Relaxed structures: Pm-3m FeNi3(100) on I4/mcm Ni2B(211)

4 cells of FeNi3(100) on 2 of Ni2B(211), with [001] along [11-3]; the film is strained by +3.7% and +2.3% in the plane and −3.3% along its normal. The learned potential PET-MAD placed the film on the substrate, for up to three pairs of terminations. DFT then relaxed up to 6 Å on each side of the interface, with the rest of the substrate held and the rest of the film rigid, and the same atoms of each slab alone.

The interface (24 B, 16 Fe and 96 Ni atoms), relaxed in r2SCAN+rVV10:
136
Lattice="3.2477 6.4157 0 -4.8799 6.4157 0 0 0 38.4" pbc="T T F"
B 0.878 3.022 7.235
B 0.062 9.438 7.235
Ni -1.167 6.128 7.351
Ni 2.897 6.128 7.351
Ni -1.158 3.356 7.465
Ni -3.115 7.631 7.527
Ni 0.948 7.631 7.527
Ni -1.974 9.772 7.465
B -0.218 1.644 7.81
Ni -3.213 4.943 7.841
Ni 0.851 4.943 7.841
B -1.034 8.059 7.81
B -2.205 6.392 9.002
B 1.859 6.392 9.002
Ni 0.771 2.978 9.238
Ni -0.045 9.394 9.238
Ni -1.217 4.588 9.483
Ni -4.193 6.729 9.481
Ni -0.129 6.729 9.481
Ni -2.033 11.004 9.483
Ni -1.283 1.928 9.805
Ni -2.099 8.344 9.805
B -3.251 4.933 9.936
B 0.813 4.933 9.936
B -0.297 3.385 10.959
B -1.113 9.8 10.959
Ni -2.226 6.353 11.1
Ni 1.838 6.353 11.1
Ni 0.68 1.579 11.443
Ni -2.306 3.708 11.422
Ni 1.758 3.708 11.422
Ni -0.136 7.995 11.443
Ni -0.22 5.339 11.752
Ni -1.036 11.754 11.752
B -1.357 1.885 11.911
B -2.173 8.3 11.911
B -3.256 6.791 12.885
B 0.808 6.791 12.885
Ni -1.148 9.75 13.048
Ni -0.33 3.345 13.057
Ni -0.409 0.676 13.355
Ni -2.302 4.976 13.397
Ni 1.746 4.978 13.381
Ni -1.226 7.103 13.363
Ni -3.199 8.742 13.704
Ni 0.86 8.719 13.696
B -1.081 11.695 13.846
B -0.269 5.293 13.857
B -1.359 3.736 14.861
B -2.17 10.174 14.861
Ni -3.296 6.744 14.996
Ni 0.731 6.738 15.026
Ni -0.383 1.973 15.298
Ni 0.702 4.124 15.337
Ni -0.148 10.45 15.288
Ni -1.248 8.322 15.377
Ni -1.325 5.66 15.64
Ni 2.764 5.721 15.579
B -3.214 8.706 15.785
B 0.829 8.678 15.787
B -0.382 7.007 16.841
B -4.322 7.172 16.789
Ni -1.46 3.649 16.994
Ni -2.127 10.225 17.015
Ni -3.374 5.284 17.211
Ni 1.864 7.534 17.267
Ni 0.661 5.421 17.363
Ni -2.393 7.487 17.387
Ni 0.681 2.802 17.458
B 2.864 5.801 17.62
Ni -0.26 8.806 17.573
B -1.419 5.526 17.704
Fe -2.846 3.747 19.289
Ni -0.484 4.392 19.26
Fe 1.988 5.119 19.334
Fe -1.164 6.838 19.338
Ni -2.151 9.159 19.257
Fe 0.238 1.876 19.407
Ni -3.754 6.074 19.375
Ni 1.103 7.624 19.443
Ni -1.303 2.827 21.025
Ni 1.135 3.571 21.005
Ni -2.075 5.235 21.026
Ni 0.34 5.969 21.042
Ni -2.888 7.617 21.032
Ni -0.493 8.46 21.024
Ni -1.284 10.805 21
Ni 2.741 6.764 21.072
Fe 0.342 1.99 22.702
Ni -0.472 4.394 22.72
Fe 1.964 5.176 22.718
Ni -3.718 5.999 22.71
Fe -1.278 6.818 22.711
Ni 1.139 7.612 22.712
Ni -2.103 9.22 22.717
Fe 0.337 10.023 22.715
Ni -1.284 2.795 24.402
Ni 1.153 3.598 24.402
Ni -2.098 5.201 24.402
Ni 0.339 6.003 24.402
Ni 2.777 6.805 24.402
Ni -2.912 7.607 24.402
Ni -0.475 8.409 24.402
Ni -1.289 10.815 24.402
Fe 0.341 1.994 26.096
Ni -0.472 4.399 26.096
Fe 1.965 5.201 26.096
Ni -3.724 6.003 26.096
Fe -1.286 6.805 26.096
Ni 1.151 7.607 26.096
Ni -2.1 9.211 26.096
Fe 0.337 10.013 26.096
Ni -1.284 2.795 27.791
Ni 1.153 3.598 27.791
Ni -2.098 5.201 27.791
Ni 0.339 6.003 27.791
Ni 2.777 6.805 27.791
Ni -2.912 7.607 27.791
Ni -0.475 8.409 27.791
Ni -1.289 10.815 27.791
Fe 0.341 1.994 29.484
Ni -0.472 4.399 29.484
Fe 1.965 5.201 29.484
Ni -3.724 6.003 29.484
Fe -1.286 6.805 29.484
Ni 1.151 7.607 29.484
Ni -2.1 9.211 29.484
Fe 0.337 10.013 29.484
Ni -1.284 2.795 31.178
Ni 1.153 3.598 31.178
Ni -2.098 5.201 31.178
Ni 0.339 6.003 31.178
Ni 2.777 6.805 31.178
Ni -2.912 7.607 31.178
Ni -0.475 8.409 31.178
Ni -1.289 10.815 31.178

The strained slab of Pm-3m FeNi3(100) alone (16 Fe and 48 Ni atoms), relaxed in r2SCAN+rVV10:
64
Lattice="3.2477 6.4157 0 -4.8799 6.4157 0 0 0 25.6" pbc="T T F"
Fe 0.368 1.996 6.874
Fe 1.992 5.204 6.874
Fe -1.26 6.808 6.874
Fe 0.364 10.016 6.874
Ni -0.446 4.402 6.952
Ni -3.698 6.006 6.952
Ni 1.178 7.61 6.952
Ni -2.074 9.214 6.952
Ni -1.258 2.798 8.565
Ni 1.18 3.6 8.563
Ni -2.072 5.204 8.563
Ni 0.366 6.006 8.565
Ni 2.804 6.808 8.563
Ni -2.886 7.61 8.565
Ni -0.448 8.412 8.563
Ni -1.262 10.818 8.565
Fe 0.368 1.996 10.259
Ni -0.446 4.402 10.267
Fe 1.992 5.204 10.259
Ni -3.698 6.006 10.267
Fe -1.26 6.808 10.259
Ni 1.178 7.61 10.267
Ni -2.074 9.214 10.267
Fe 0.364 10.016 10.259
Ni -1.258 2.798 11.953
Ni 1.18 3.6 11.953
Ni -2.072 5.204 11.953
Ni 0.366 6.006 11.953
Ni 2.804 6.808 11.953
Ni -2.886 7.61 11.953
Ni -0.448 8.412 11.953
Ni -1.262 10.818 11.953
Fe 0.368 1.996 13.647
Ni -0.446 4.402 13.647
Fe 1.992 5.204 13.647
Ni -3.698 6.006 13.647
Fe -1.26 6.808 13.647
Ni 1.178 7.61 13.647
Ni -2.074 9.214 13.647
Fe 0.364 10.016 13.647
Ni -1.258 2.798 15.341
Ni 1.18 3.6 15.341
Ni -2.072 5.204 15.341
Ni 0.366 6.006 15.341
Ni 2.804 6.808 15.341
Ni -2.886 7.61 15.341
Ni -0.448 8.412 15.341
Ni -1.262 10.818 15.341
Fe 0.368 1.996 17.035
Ni -0.446 4.402 17.035
Fe 1.992 5.204 17.035
Ni -3.698 6.006 17.035
Fe -1.26 6.808 17.035
Ni 1.178 7.61 17.035
Ni -2.074 9.214 17.035
Fe 0.364 10.016 17.035
Ni -1.258 2.798 18.729
Ni 1.18 3.6 18.729
Ni -2.072 5.204 18.729
Ni 0.366 6.006 18.729
Ni 2.804 6.808 18.729
Ni -2.886 7.61 18.729
Ni -0.448 8.412 18.729
Ni -1.262 10.818 18.729

The interface (24 B, 16 Fe and 96 Ni atoms), relaxed in r2SCAN+rVV10:
136
Lattice="3.2477 6.4157 0 -4.8799 6.4157 0 0 0 38.4" pbc="T T F"
B 0.878 3.022 7.224
B 0.062 9.438 7.224
Ni -1.167 6.128 7.341
Ni 2.897 6.128 7.341
Ni -1.158 3.356 7.454
Ni -3.115 7.631 7.517
Ni 0.948 7.631 7.517
Ni -1.974 9.772 7.454
B -0.218 1.644 7.799
Ni -3.213 4.943 7.831
Ni 0.851 4.943 7.831
B -1.034 8.059 7.799
B -2.205 6.392 8.992
B 1.859 6.392 8.992
Ni 0.771 2.978 9.228
Ni -0.045 9.394 9.228
Ni -1.217 4.588 9.472
Ni -4.193 6.729 9.47
Ni -0.129 6.729 9.47
Ni -2.033 11.004 9.472
Ni -1.283 1.928 9.794
Ni -2.099 8.344 9.794
B -3.251 4.933 9.925
B 0.813 4.933 9.925
B -0.297 3.385 10.948
B -1.113 9.8 10.948
Ni -2.226 6.353 11.089
Ni 1.838 6.353 11.089
Ni 0.68 1.579 11.432
Ni -2.306 3.708 11.412
Ni 1.758 3.708 11.412
Ni -0.136 7.995 11.432
Ni -0.22 5.339 11.741
Ni -1.036 11.754 11.741
B -1.357 1.885 11.9
B -2.173 8.3 11.9
B -3.256 6.791 12.875
B 0.808 6.791 12.875
Ni -1.151 9.751 13.04
Ni -0.332 3.345 13.05
Ni -0.411 0.677 13.348
Ni -2.305 4.973 13.391
Ni 1.74 4.976 13.375
Ni -1.229 7.099 13.354
Ni -3.203 8.741 13.7
Ni 0.858 8.721 13.692
B -1.089 11.694 13.84
B -0.278 5.291 13.859
B -1.363 3.744 14.861
B -2.175 10.174 14.851
Ni -3.307 6.739 14.986
Ni 0.725 6.737 15.012
Ni -0.391 1.974 15.29
Ni 0.694 4.124 15.338
Ni -0.156 10.455 15.285
Ni -1.243 8.326 15.356
Ni 2.752 5.717 15.582
Ni -1.329 5.673 15.659
B -3.216 8.703 15.785
B 0.822 8.684 15.782
B -4.338 7.149 16.807
B -0.393 7.011 16.877
Ni -1.484 3.667 16.988
Ni -2.16 10.198 16.994
Ni -3.416 5.295 17.206
Ni 1.847 7.521 17.244
Ni -2.406 7.498 17.336
Ni 0.637 2.76 17.434
Ni 0.618 5.41 17.36
B 2.792 5.763 17.636
Ni -0.257 8.803 17.552
B -1.48 5.53 17.767
Ni -0.479 4.338 19.247
Ni 2.005 5.116 19.302
Ni -1.189 6.783 19.275
Ni -2.129 9.149 19.256
Ni 0.369 10.082 19.327
Ni 0.268 1.889 19.43
Ni -3.752 6.019 19.367
Ni 1.118 7.588 19.412
Fe -1.303 2.785 20.974
Ni 1.145 3.538 20.984
Ni -2.072 5.206 20.994
Fe 0.345 5.933 20.97
Ni 2.741 6.726 21.032
Fe -2.886 7.584 20.963
Ni -0.493 8.417 20.991
Fe -1.291 10.765 20.961
Ni 0.334 1.948 22.674
Ni -0.474 4.36 22.683
Ni 1.956 5.144 22.69
Ni -3.72 5.968 22.676
Ni -1.278 6.78 22.682
Ni 1.136 7.571 22.678
Ni -2.108 9.176 22.689
Ni 0.335 9.989 22.682
Fe -1.289 2.758 24.367
Ni 1.149 3.56 24.367
Ni -2.103 5.164 24.367
Fe 0.335 5.966 24.367
Ni 2.773 6.768 24.367
Fe -2.917 7.57 24.367
Ni -0.479 8.372 24.367
Fe -1.293 10.778 24.367
Ni 0.337 1.956 26.061
Ni -0.477 4.362 26.061
Ni 1.961 5.164 26.061
Ni -3.728 5.966 26.061
Ni -1.291 6.768 26.061
Ni 1.147 7.57 26.061
Ni -2.105 9.174 26.061
Ni 0.333 9.976 26.061
Fe -1.289 2.758 27.755
Ni 1.149 3.56 27.755
Ni -2.103 5.164 27.755
Fe 0.335 5.966 27.755
Ni 2.773 6.768 27.755
Fe -2.917 7.57 27.755
Ni -0.479 8.372 27.755
Fe -1.293 10.778 27.755
Ni 0.337 1.956 29.449
Ni -0.477 4.362 29.449
Ni 1.961 5.164 29.449
Ni -3.728 5.966 29.449
Ni -1.291 6.768 29.449
Ni 1.147 7.57 29.449
Ni -2.105 9.174 29.449
Ni 0.333 9.976 29.449
Fe -1.289 2.758 31.143
Ni 1.149 3.56 31.143
Ni -2.103 5.164 31.143
Fe 0.335 5.966 31.143
Ni 2.773 6.768 31.143
Fe -2.917 7.57 31.143
Ni -0.479 8.372 31.143
Fe -1.293 10.778 31.143

The strained slab of Pm-3m FeNi3(100) alone (16 Fe and 48 Ni atoms), relaxed in r2SCAN+rVV10:
64
Lattice="3.2477 6.4157 0 -4.8799 6.4157 0 0 0 25.6" pbc="T T F"
Ni 0.339 1.95 6.957
Ni -0.475 4.356 6.959
Ni 1.963 5.158 6.957
Ni -3.726 5.96 6.959
Ni -1.289 6.762 6.957
Ni 1.149 7.564 6.959
Ni -2.103 9.168 6.959
Ni 0.335 9.97 6.957
Fe -1.286 2.752 8.531
Fe 0.337 5.96 8.531
Fe -2.915 7.564 8.531
Fe -1.291 10.772 8.531
Ni 1.151 3.554 8.571
Ni -2.1 5.158 8.571
Ni 2.775 6.762 8.571
Ni -0.477 8.366 8.571
Ni 0.339 1.95 10.269
Ni -0.475 4.356 10.27
Ni 1.963 5.158 10.269
Ni -3.727 5.96 10.27
Ni -1.289 6.762 10.269
Ni 1.149 7.564 10.27
Ni -2.103 9.168 10.27
Ni 0.335 9.97 10.269
Fe -1.286 2.752 11.953
Ni 1.151 3.554 11.953
Ni -2.1 5.158 11.953
Fe 0.337 5.96 11.953
Ni 2.775 6.762 11.953
Fe -2.915 7.564 11.953
Ni -0.477 8.366 11.953
Fe -1.291 10.772 11.953
Ni 0.339 1.951 13.647
Ni -0.475 4.356 13.647
Ni 1.963 5.158 13.647
Ni -3.727 5.96 13.647
Ni -1.289 6.762 13.647
Ni 1.149 7.564 13.647
Ni -2.103 9.168 13.647
Ni 0.335 9.97 13.647
Fe -1.286 2.752 15.341
Ni 1.151 3.554 15.341
Ni -2.1 5.158 15.341
Fe 0.337 5.96 15.341
Ni 2.775 6.762 15.341
Fe -2.915 7.564 15.341
Ni -0.477 8.366 15.341
Fe -1.291 10.772 15.341
Ni 0.339 1.951 17.035
Ni -0.475 4.356 17.035
Ni 1.963 5.158 17.035
Ni -3.727 5.96 17.035
Ni -1.289 6.762 17.035
Ni 1.149 7.564 17.035
Ni -2.103 9.168 17.035
Ni 0.335 9.97 17.035
Fe -1.286 2.752 18.729
Ni 1.151 3.554 18.729
Ni -2.1 5.158 18.729
Fe 0.337 5.96 18.729
Ni 2.775 6.762 18.729
Fe -2.915 7.564 18.729
Ni -0.477 8.366 18.729
Fe -1.291 10.772 18.729
